Relaxed crystal structures

FeTi2N3 (P21/m), relaxed in r2SCAN:
{"group": "P2_1/m", "cell": {"a": 2.979, "b": 2.974, "c": 12.855, "beta": 90.58}, "sites": [["Fe", "2e", 0.213, 0.25, 0.074], ["Ti", "2e", 0.2465, 0.25, 0.4181], ["Ti", "2e", 0.2593, 0.25, 0.7607], ["N", "2e", 0.2396, 0.25, 0.2531], ["N", "2e", 0.2538, 0.25, 0.5845], ["N", "2e", 0.2759, 0.25, 0.9119]]}

Mn2FeN3 (Cmcm), relaxed in r2SCAN:
{"group": "Cmcm", "cell": {"a": 10.447, "b": 6.021, "c": 4.02}, "sites": [["Mn", "8g", 0.1651, 0.1716, 0.25], ["Fe", "4c", 0, 0.6694, 0.25], ["N", "4c", 0, 0.3369, 0.25], ["N", "8g", 0.1638, 0.835, 0.25]]}

Mn2FeN3 (P63/mmc), relaxed in r2SCAN:
{"group": "P6_3/mmc", "cell": {"a": 3.485, "c": 12.062}, "sites": [["Fe", "2c", "1/3", "2/3", 0.25], ["Mn", "4f", "1/3", "2/3", 0.5826], ["N", "2d", "1/3", "2/3", 0.75], ["N", "4f", "1/3", "2/3", 0.0813]]}

Mn2FeN3 (P-3m1), relaxed in r2SCAN:
{"group": "P-3m1", "cell": {"a": 3.48, "c": 12.096}, "sites": [["Fe", "2d", "1/3", "2/3", 0.0888], ["N", "2d", "1/3", "2/3", 0.2535], ["Mn", "2d", "1/3", "2/3", 0.4182], ["N", "2d", "1/3", "2/3", 0.5832], ["Mn", "2d", "1/3", "2/3", 0.7472], ["N", "2d", "1/3", "2/3", 0.913]]}

Mn2FeN3 (C2/c), relaxed in r2SCAN:
{"group": "C2/c", "cell": {"a": 10.408, "b": 6.049, "c": 5.328, "beta": 130.75}, "sites": [["Fe", "4e", 0, 0.0817, 0.25], ["Mn", "8f", 0.3343, 0.086, 0.2558], ["N", "4e", 0, 0.4115, 0.25], ["N", "8f", 0.3299, 0.418, 0.2348]]}

Mn2FeN3 (C2/c), relaxed in r2SCAN:
{"group": "C2/c", "cell": {"a": 5.894, "b": 10.677, "c": 8.055, "beta": 90.02}, "sites": [["Fe", "8f", 0.1557, 0.1648, 0.1204], ["Mn", "8f", 0.1722, 0.4983, 0.128], ["Mn", "8f", 0.1643, 0.8331, 0.1261], ["N", "8f", 0.8266, 0.1655, 0.1204], ["N", "8f", 0.8252, 0.5007, 0.1244], ["N", "8f", 0.8233, 0.8319, 0.1297]]}

FeCr2N3 (C2/m), relaxed in r2SCAN:
{"group": "C2/m", "cell": {"a": 5.119, "b": 8.811, "c": 5.102, "beta": 109.43}, "sites": [["Fe", "4g", 0, 0.1651, 0], ["Cr", "2b", 0, 0.5, 0], ["Cr", "2c", 0, 0, 0.5], ["Cr", "4h", 0, 0.6692, 0.5], ["N", "4i", 0.2564, 0, 0.2563], ["N", "8j", 0.2482, 0.3358, 0.2528]]}

FeCr3N2 (P4/nmm), relaxed in r2SCAN:
{"group": "P4/nmm", "origin": 2, "cell": {"a": 2.933, "c": 14.093}, "sites": [["Fe", "2c", 0.25, 0.25, 0.0505], ["Cr", "2c", 0.25, 0.25, 0.8517], ["Cr", "2c", 0.25, 0.25, 0.2774], ["Cr", "2c", 0.25, 0.25, 0.5694], ["N", "2c", 0.25, 0.25, 0.716], ["N", "2c", 0.25, 0.25, 0.4237]]}

FeTa2N3 (P63/mmc), relaxed in r2SCAN:
{"group": "P6_3/mmc", "cell": {"a": 2.974, "c": 16.117}, "sites": [["Fe", "2a", 0, 0, 0], ["Ta", "4f", "1/3", "2/3", 0.6608], ["N", "4f", "1/3", "2/3", 0.0795], ["N", "2c", "1/3", "2/3", 0.25]]}

Cu2FeS3 (Cc), relaxed in r2SCAN:
{"group": "Cc", "cell": {"a": 6.346, "b": 11.189, "c": 6.352, "beta": 108.69}, "sites": [["Fe", "4a", 0.375, 0.0845, 0.125], ["Cu", "4a", 0.3822, 0.4154, 0.1261], ["Cu", "4a", 0.3764, 0.2529, 0.6269], ["S", "4a", 0.0019, 0.0828, 0.0012], ["S", "4a", -0.0005, 0.4177, 0.0003], ["S", "4a", 0.5005, 0.248, 0.0015]]}
